Relaxed structures from a DFT study of Si on C's site near the interface of SiO2 on the polar faces of 4H-SiC

They can include metastable forms and reference structures, such as a clean host or a free molecule. Learned potentials proposed many of the starting structures, and made any amorphous part.

A periodic cell (C181H16O126Si241, charge +2), relaxed in HSE06:
564
Lattice="10.6704 11.089 0 -11.524 11.089 0 -0.8096 0.6209 25.9901" pbc="T T T"
C 4.084 4.491 0.544
C 3.633 15.742 0.503
C -7.936 7.633 0.631
C 4.512 12.749 0.644
C 0.907 5.232 0.715
C -4.94 6.873 0.708
C -2.816 9.035 0.705
C 8.239 9.025 0.721
C 2.334 10.648 0.674
C -3.559 12.137 0.735
C 7.514 12.14 0.742
C -6.58 12.678 0.651
C 0.523 16.409 0.728
C 1.874 2.351 0.778
C -1.115 3.032 0.791
C -1.924 6.067 0.823
C 6.088 6.841 0.784
C 0.181 8.283 0.775
C -5.789 9.803 0.787
C 5.292 9.84 0.8
C -8.789 10.555 0.765
C -0.664 11.212 0.758
C 10.402 11.192 0.775
C 1.451 13.516 0.761
C -1.516 14.148 0.797
C -4.499 14.976 0.785
C 6.602 14.992 0.788
C -2.363 17.162 0.795
C -0.26 19.382 0.811
Si 2.729 5.644 1.089
Si 1.89 8.937 1.234
Si 3.194 14.019 1.238
Si 2.315 16.954 1.172
Si -6.225 8.083 1.342
Si -4.064 10.326 1.277
Si 7.051 10.356 1.313
Si -7.893 13.893 1.268
Si 5.307 16.234 1.301
Si 0.573 3.526 1.397
Si -2.37 4.322 1.411
Si -0.229 6.574 1.436
Si -3.247 7.33 1.362
Si -1.117 9.512 1.378
Si -7.063 11.015 1.37
Si 4.02 11.096 1.359
Si -10.078 11.727 1.398
Si 1.028 11.801 1.358
Si -4.93 13.249 1.362
Si 6.164 13.287 1.368
Si 0.167 14.692 1.397
Si -2.793 15.405 1.395
Si -5.813 16.153 1.351
Si -0.666 17.683 1.448
Si -3.657 18.407 1.393
Si 1.461 19.906 1.352
Si -1.549 20.586 1.395
Si 5.124 8.192 1.515
Si 9.193 12.446 1.512
Si -1.893 12.459 1.501
C 2.76 5.849 3.059
C 1.934 8.81 3.148
C 2.319 16.936 3.123
C -3.221 7.324 3.237
C -6.223 8.072 3.222
C -1.091 9.524 3.249
C -4.062 10.312 3.192
C 7.031 10.318 3.211
C -7.066 11.027 3.246
C 4.033 11.051 3.23
C 1.049 11.765 3.237
C -4.932 13.235 3.243
C 6.164 13.248 3.245
C -7.906 13.962 3.177
C 3.193 13.999 3.16
C -5.801 16.184 3.221
C 5.299 16.207 3.198
C 1.471 19.892 3.237
C 0.612 3.6 3.263
C -2.363 4.357 3.273
C -0.219 6.573 3.278
C 4.87 8.081 3.277
C -10.065 11.747 3.271
C -1.921 12.477 3.331
C 9.168 12.476 3.34
C 0.188 14.704 3.268
C -2.794 15.448 3.263
C -0.658 17.662 3.295
C -3.656 18.407 3.255
C -1.535 20.607 3.269
Si 2.337 4.112 3.808
Si 4.44 6.316 3.83
Si 1.502 7.078 3.804
Si -4.509 8.573 3.841
Si 0.623 10.034 3.85
Si 1.911 15.223 3.826
Si 4.017 17.433 3.829
Si 0.207 1.888 3.934
Si -0.653 4.844 3.895
Si -3.663 5.6 3.861
Si -1.516 7.807 3.885
Si 6.628 8.588 3.89
Si -7.495 9.301 3.874
Si 3.591 9.34 3.872
Si -2.372 10.752 3.899
Si 8.731 10.757 3.92
Si -5.356 11.51 3.868
Si 5.739 11.535 3.875
Si -8.346 12.248 3.874
Si 2.754 12.286 3.856
Si -0.217 12.988 3.918
Si -3.227 13.718 3.895
Si 7.869 13.727 3.904
Si -6.22 14.453 3.865
Si 4.88 14.488 3.851
Si -1.083 15.933 3.901
Si -4.087 16.672 3.876
Si 1.067 18.161 3.857
Si -1.937 18.892 3.909
Si 0.188 21.108 3.894
C 2.343 4.129 5.716
C -3.657 5.598 5.746
C 4.448 6.342 5.72
C 1.501 7.08 5.708
C -4.509 8.566 5.734
C 0.628 10.028 5.746
C 4.884 14.474 5.744
C 1.915 15.217 5.731
C 4.023 17.433 5.728
C 1.063 18.161 5.747
C 0.198 1.896 5.799
C -0.654 4.852 5.765
C -1.511 7.809 5.761
C 6.589 8.568 5.757
C -7.494 9.302 5.762
C 3.602 9.312 5.75
C -2.373 10.754 5.773
C 8.721 10.755 5.789
C -5.357 11.503 5.755
C 5.739 11.509 5.756
C -8.345 12.256 5.766
C 2.757 12.267 5.751
C -0.225 12.985 5.787
C -3.229 13.72 5.769
C 7.868 13.722 5.775
C -6.214 14.464 5.751
C -1.085 15.938 5.772
C -4.086 16.683 5.753
C -1.943 18.896 5.78
C 0.189 21.115 5.78
Si 0.639 3.63 6.379
Si -2.37 4.365 6.376
Si 2.756 5.845 6.375
Si -0.213 6.582 6.358
Si -3.233 7.33 6.362
Si -6.214 8.067 6.375
Si 4.875 8.068 6.375
Si 1.904 8.799 6.381
Si -1.084 9.532 6.39
Si -4.083 10.276 6.398
Si 7.014 10.288 6.413
Si -7.062 11.022 6.398
Si 4.033 11.034 6.395
Si -10.045 11.754 6.413
Si 1.056 11.758 6.396
Si -1.945 12.482 6.385
Si 9.15 12.487 6.397
Si -4.939 13.221 6.384
Si 6.156 13.233 6.384
Si -7.916 13.978 6.39
Si 3.185 13.987 6.389
Si 0.213 14.717 6.381
Si -2.797 15.446 6.381
Si -5.799 16.195 6.367
Si 5.301 16.204 6.364
Si 2.335 16.934 6.386
Si -0.642 17.665 6.379
Si -3.657 18.411 6.38
Si 1.479 19.884 6.396
Si -1.514 20.62 6.413
C -2.365 4.36 8.247
C -0.207 6.585 8.232
C -3.234 7.335 8.232
C -2.794 15.447 8.25
C -5.801 16.202 8.241
C 5.299 16.203 8.241
C -0.639 17.671 8.248
C -3.664 18.423 8.243
C 0.647 3.63 8.252
C 2.757 5.844 8.268
C -6.21 8.065 8.264
C 4.883 8.066 8.26
C -9.191 8.797 8.281
C 1.906 8.797 8.266
C -1.082 9.537 8.271
C -4.082 10.281 8.284
C 7.012 10.283 8.292
C -7.063 11.021 8.288
C 4.033 11.023 8.283
C -10.046 11.759 8.295
C 1.053 11.758 8.281
C -1.947 12.481 8.252
C 9.149 12.481 8.26
C -4.944 13.215 8.259
C 6.153 13.217 8.26
C -7.914 13.975 8.282
C 3.186 13.976 8.281
C 0.218 14.717 8.254
C 2.332 16.932 8.278
C -1.514 20.625 8.288
Si -1.055 3.108 8.85
Si -1.932 6.118 8.82
Si -1.483 14.194 8.849
Si -4.534 14.946 8.837
Si 6.565 14.95 8.836
Si -2.36 17.203 8.829
Si 1.052 5.348 8.908
Si -4.931 6.834 8.889
Si -7.907 7.566 8.92
Si 3.185 7.566 8.914
Si 0.198 8.302 8.896
Si -2.799 9.048 8.9
Si -5.787 9.784 8.924
Si 5.306 9.786 8.925
Si -8.765 10.522 8.92
Si 2.33 10.523 8.912
Si -11.761 11.267 8.915
Si -0.663 11.267 8.904
Si -3.649 12.007 8.917
Si 7.447 12.011 8.923
Si -6.643 12.741 8.942
Si 4.455 12.744 8.942
Si -9.615 13.49 8.927
Si 1.483 13.49 8.922
Si -7.494 15.698 8.917
Si 3.607 15.699 8.919
Si 0.627 16.435 8.913
Si -5.363 17.92 8.892
Si -0.228 19.389 8.907
Si -3.228 20.137 8.911
C -1.042 3.094 10.706
C -1.932 6.122 10.665
C -1.47 14.182 10.705
C -4.542 14.937 10.682
C 6.557 14.937 10.682
C -2.361 17.21 10.672
C 1.052 5.343 10.814
C -4.929 6.831 10.782
C -7.903 7.568 10.82
C 3.193 7.567 10.815
C 0.195 8.295 10.783
C -2.8 9.047 10.791
C -5.787 9.784 10.824
C 5.308 9.784 10.824
C -8.77 10.524 10.804
C 2.327 10.523 10.796
C -11.766 11.275 10.8
C -0.667 11.275 10.791
C -3.645 12.012 10.822
C 7.452 12.013 10.826
C -9.616 13.499 10.828
C 1.482 13.498 10.824
C -7.487 15.699 10.819
C 3.612 15.698 10.82
C 0.626 16.431 10.816
C -5.36 17.92 10.782
C -0.232 19.384 10.791
C -3.23 20.135 10.799
C -6.645 12.74 10.866
C 4.453 12.739 10.865
Si -2.363 4.356 11.089
Si -2.792 15.443 11.09
Si -5.325 5.094 11.387
Si -0.257 6.562 11.394
Si -3.213 7.301 11.385
Si -9.199 8.799 11.421
Si 1.896 8.799 11.415
Si -1.083 9.543 11.39
Si -4.077 10.281 11.44
Si 7.019 10.281 11.443
Si -10.052 11.765 11.409
Si 1.045 11.765 11.404
Si -4.919 13.253 11.45
Si -5.754 16.182 11.388
Si -0.683 17.649 11.398
Si -3.643 18.388 11.388
Si -1.51 20.632 11.397
Si -1.509 1.427 11.456
Si 0.604 3.623 11.458
Si 2.764 5.843 11.453
Si -6.194 8.061 11.465
Si 4.9 8.06 11.464
Si -7.075 10.998 11.481
Si 4.02 10.998 11.478
Si -1.937 12.515 11.451
Si 6.179 13.255 11.451
Si -7.924 13.991 11.501
Si 3.174 13.991 11.499
Si 0.177 14.71 11.455
Si 2.338 16.932 11.453
C -2.357 4.339 12.81
C -2.785 15.426 12.812
C -5.279 5.081 13.265
C -0.285 6.532 13.292
C -3.195 7.269 13.279
C -9.219 8.794 13.293
C 1.879 8.795 13.288
C -1.081 9.557 13.257
C -4.078 10.281 13.328
C 7.018 10.281 13.33
C -10.048 11.767 13.264
C 1.049 11.766 13.26
C -5.707 16.169 13.265
C -0.711 17.618 13.294
C -3.623 18.356 13.28
C -1.508 20.646 13.263
C -1.514 1.453 13.428
C 0.564 3.626 13.409
C 2.784 5.857 13.357
C -6.176 8.054 13.405
C 4.919 8.053 13.404
C -7.078 10.979 13.401
C 4.017 10.979 13.399
C -1.941 12.541 13.422
C -4.903 13.266 13.377
C 6.194 13.267 13.379
C 0.138 14.715 13.405
C 2.358 16.946 13.354
C -7.943 14.011 13.46
C 3.155 14.01 13.459
Si -0.904 4.793 13.84
Si -3.458 5.437 13.786
Si -1.5 7.815 13.842
Si -1.331 15.88 13.841
Si -3.886 16.523 13.788
Si -1.927 18.901 13.84
Si -2.741 2.882 13.87
Si -6.542 6.297 13.917
Si 4.555 6.295 13.921
Si 1.42 7.07 13.891
Si -10.479 10.045 13.883
Si 0.617 10.045 13.876
Si -2.367 10.775 13.924
Si 8.729 10.776 13.927
Si -3.169 13.969 13.869
Si 0.995 18.158 13.894
Si 0.224 1.873 13.992
Si 2.245 4.196 14.045
Si -4.43 8.527 13.961
Si 6.665 8.525 13.959
Si -7.541 9.213 14.034
Si 3.555 9.213 14.029
Si -5.357 11.52 13.967
Si 5.738 11.521 13.962
Si -8.363 12.235 13.96
Si 2.733 12.236 13.96
Si -0.204 12.962 13.985
Si -6.176 14.502 13.956
Si 4.922 14.504 13.957
Si 1.82 15.285 14.039
C -2.378 4.408 15.126
C -2.804 15.493 15.127
H 1.262 7.142 15.339
H 0.838 18.225 15.342
O -6.309 6.156 15.546
O -1.552 7.947 15.472
O -10.426 10.213 15.527
O 0.67 10.212 15.521
O -1.981 19.03 15.469
O 4.793 6.157 15.551
O -4.096 8.564 15.591
O 6.996 8.559 15.59
O 3.331 8.936 15.65
O -2.356 10.516 15.554
O 8.735 10.513 15.557
O -5.479 11.548 15.582
O 5.606 11.545 15.58
O -8.571 12.118 15.589
O 2.522 12.117 15.592
O -0.004 12.746 15.645
O -6.012 14.713 15.586
O 5.085 14.713 15.588
O 0.426 1.656 15.653
O 1.989 4.482 15.664
O -7.769 8.931 15.651
O 1.569 15.571 15.656
Si -2.6 9.008 16.124
Si -3.029 20.09 16.118
H -2.395 4.451 16.211
Si -9.994 11.632 16.215
Si 1.094 11.632 16.206
H -2.821 15.533 16.212
Si -6.34 15.994 16.515
Si 4.756 15.999 16.512
H -0.693 1.77 17.083
Si 2.403 5.129 17.1
O 2.453 6.744 17.09
Si -8.013 8.238 17.112
Si 3.07 8.243 17.104
Si -5.326 11.849 17.147
Si 5.799 11.836 17.138
H -1.139 12.846 17.07
Si 1.977 16.217 17.093
O 2.02 17.832 17.096
O -4.093 12.871 17.329
O 7.018 12.877 17.299
O -7.644 15.648 17.405
O 3.456 15.647 17.404
O -4.832 5.28 17.647
O -2.327 8.961 17.694
O -5.256 16.358 17.65
O -2.755 20.031 17.685
O -6.551 8.177 17.789
O 4.512 8.216 17.824
O 6.105 10.398 17.834
O -9.87 11.494 17.817
O 1.202 11.487 17.812
O 4.477 12.505 17.815
O -6.655 12.56 17.765
O -1.083 1.566 17.943
O -5.044 10.415 17.857
O -1.516 12.624 17.93
O 2.054 9.083 18.05
O -9.006 9.094 18.064
O 1.09 15.661 18.327
O 1.518 4.607 18.353
Si -2.922 13.235 18.377
Si 8.171 13.256 18.362
O -2.404 3.785 18.513
O -2.809 14.855 18.515
Si -5.519 9.075 18.632
Si 5.615 9.067 18.611
O -2.152 6.491 18.695
O -2.555 17.556 18.697
Si -2.691 8.003 18.937
Si -9.617 10.317 18.929
Si 1.472 10.313 18.913
Si -3.115 19.06 18.916
O -4.73 19.137 19.012
O -4.298 8.104 19.057
Si -5.231 5.057 19.24
Si -6.976 13.315 19.166
Si 4.142 13.318 19.178
Si -5.641 16.123 19.245
O -8.528 13.733 19.34
O 2.579 13.685 19.31
O -6.031 14.572 19.433
O 5.068 14.585 19.427
Si -2.422 5.091 19.47
Si -2.823 16.154 19.478
O -0.362 21.11 19.646
Si 1.873 3.737 19.685
H -6.291 5.943 19.708
O 0.119 10.02 19.73
O 7.724 12.535 19.748
Si 1.462 14.794 19.654
H -6.693 17.02 19.72
O -3.34 12.525 19.772
O -6.248 9.553 19.976
O 4.972 9.598 19.998
O -3.891 5.26 20.124
O 2.565 10.665 20.099
O -4.297 16.329 20.124
O 0.515 3.021 20.205
O -8.595 10.659 20.161
O 0.11 14.084 20.192
O -1.996 8.572 20.273
O -6.574 12.252 20.306
O -2.476 19.67 20.255
O 4.553 12.291 20.375
O -1.336 4.866 20.64
Si 4.096 10.779 20.6
O -1.736 15.932 20.645
Si -7.045 10.757 20.665
Si -1.434 20.771 20.799
O 2.364 4.698 20.937
Si -0.986 9.679 20.857
O 2.005 15.743 20.881
Si 8.236 12.241 21.238
Si -0.558 3.601 21.278
O -1.845 10.962 21.33
O 9.226 10.964 21.298
Si -2.847 12.24 21.272
Si -0.94 14.676 21.285
O -1.598 2.456 21.713
O -1.979 13.536 21.73
O 0.623 17.778 21.778
O 1.073 6.742 21.973
O -0.666 20.11 22.065
O -0.23 9.034 22.159
O -6.568 10.647 22.214
O 4.473 10.623 22.246
O -4.171 12.013 22.198
O 6.891 12.008 22.167
Si 1.22 16.324 22.179
Si 1.58 5.226 22.254
O 0.321 4.22 22.512
O -0.02 15.296 22.489
Si -0.232 18.732 22.761
Si 0.159 7.675 22.918
Si 3.009 9.286 23.01
Si -5.472 11.512 23.046
Si 5.624 11.577 23.062
O -1.569 17.909 23.22
O -1.175 6.824 23.276
O 2.103 16.552 23.519
O 2.407 5.374 23.644
O -6.321 12.631 23.813
O 4.702 12.647 23.783
O 2.439 10.399 24.041
O 0.72 19.019 24.046
O -2.328 4.441 24.113
O -2.73 15.583 24.137
O -1.401 2.008 24.326
O -6.022 6.051 24.305
O 1.049 8.063 24.278
O -7.162 8.234 24.292
O -4.416 8.274 24.293
O 6.454 8.318 24.344
O -8.736 10.142 24.338
O -4.92 10.678 24.306
O 6.129 10.706 24.307
O -0.004 11.3 24.302
O -1.782 13.149 24.331
O -7.293 14.793 24.25
O 3.828 14.856 24.253
O -6.671 17.232 24.305
O -2.373 10.388 24.352
O -11.12 11.263 24.351
O -8.912 12.708 24.39
O 2.137 12.881 24.381
O -2.861 21.453 24.364
Si -1.578 5.852 24.494
Si -1.965 16.999 24.483
Si 3.273 16.301 24.608
O 3.617 8.336 24.71
Si -7.898 16.195 24.66
Si -5.779 7.558 24.831
Si -8.665 8.589 24.771
Si -3.778 9.694 24.842
Si 1.499 11.465 24.816
Si -7.43 13.281 24.752
Si 3.645 13.373 24.753
Si 7.257 9.697 24.865
Si -9.613 11.346 24.913
Si 9.606 11.618 24.903
Si -1.473 11.656 24.885
Si 5.149 7.576 24.951
Si -2.345 3.107 25.061
Si -2.746 14.233 25.063
O -0.161 5.631 25.3
O -0.567 16.79 25.313
O -2.606 6.733 25.38
O 6.966 13.224 25.356
O -4.094 13.252 25.352
O -3.018 17.901 25.355
Si 2.083 8.068 25.572
H 0.994 2.979 25.673
H -4.847 4.512 25.684
H -0.724 8.869 25.676
H -6.633 10.44 25.685
H 4.484 10.413 25.704
H 0.558 14.164 25.658
H -5.294 15.583 25.68
H -1.087 19.956 25.707
